Relaxed point defects in PdIrNi6 (Fm-3m)

Each is one defect in a periodic cell, named by the atoms that it adds and removes. Nearby atoms may have rearranged, and its site needn't be the most stable one. Unless it was free, the lattice is the bulk crystal's, which may come from another functional.

One interstitial H atom (HIr8Ni48Pd8, net moment 50.3 μB), relaxed in r2SCAN with the lattice free:
65
Lattice="7.2218 0 -7.2218 0 -7.2347 7.2218 -7.2218 0 -7.2218" pbc="T T T"
Ni 1.797 -1.803 -10.835
Ni 1.799 -3.609 -9.033
Ni -0.004 -1.803 -9.035
Ni 3.604 -1.804 -9.033
Ni 1.795 -5.415 -7.227
Ir -0.007 -3.612 -7.227
Pd 3.604 -3.612 -7.227
Ni -1.775 -1.811 -7.227
Ni 1.798 -1.804 -7.227
Ni 5.41 -1.804 -7.227
H -3.618 -1.714 -7.227
Ir 3.604 -0.001 -7.227
Ni 1.792 -7.221 -5.415
Ni -0.007 -5.421 -5.421
Ni 3.604 -5.415 -5.418
Ni -1.806 -3.624 -5.416
Ni 1.799 -3.609 -5.422
Ni 5.41 -3.609 -5.422
Ni -3.618 -1.811 -5.385
Ni -0.004 -1.803 -5.42
Ni 3.604 -1.804 -5.422
Ni 7.212 -1.803 -5.42
Ir -0.007 -7.231 -3.617
Pd 3.604 -7.226 -3.616
Ni -1.811 -5.421 -3.617
Ni 1.798 -5.421 -3.616
Ni 5.411 -5.421 -3.616
Ir -3.618 -3.612 -3.617
Pd -0.007 -3.614 -3.617
Ir 3.604 -3.612 -3.616
Pd 7.215 -3.614 -3.617
Ni -1.81 -1.803 -3.614
Ni 1.797 -1.803 -3.62
Ni 5.412 -1.803 -3.62
Ni -1.805 -7.221 -1.818
Ni 1.798 -7.233 -1.812
Ni 5.41 -7.233 -1.812
Ni -3.618 -5.415 -1.815
Ni -0.006 -5.421 -1.812
Ni 3.604 -5.43 -1.816
Ni 7.215 -5.421 -1.812
Ni -1.812 -3.609 -1.811
Ni 1.792 -3.624 -1.817
Ni 5.416 -3.624 -1.817
Ni -0.01 -1.803 -1.813
Ni 3.604 -1.811 -1.848
Ir -3.618 -7.187 -0.006
Pd -0.006 -7.226 -0.006
Pd 7.215 -7.226 -0.006
Ni -1.808 -5.415 -0.006
Ni 1.793 -5.43 -0.006
Ni 5.415 -5.43 -0.006
Pd 3.604 -3.657 -0.006
Ir -0.006 -3.612 -0.006
Ni 1.762 -1.811 -0.006
Ni -1.805 -7.221 1.806
Ni 1.798 -7.233 1.8
Ni 5.41 -7.233 1.8
Ni -0.006 -5.421 1.801
Ni 3.604 -5.43 1.805
Ni 1.792 -3.624 1.806
Ir -0.007 -7.231 3.605
Pd 3.604 -7.226 3.605
Ni 1.798 -5.421 3.605
Ni 1.792 -7.221 5.404
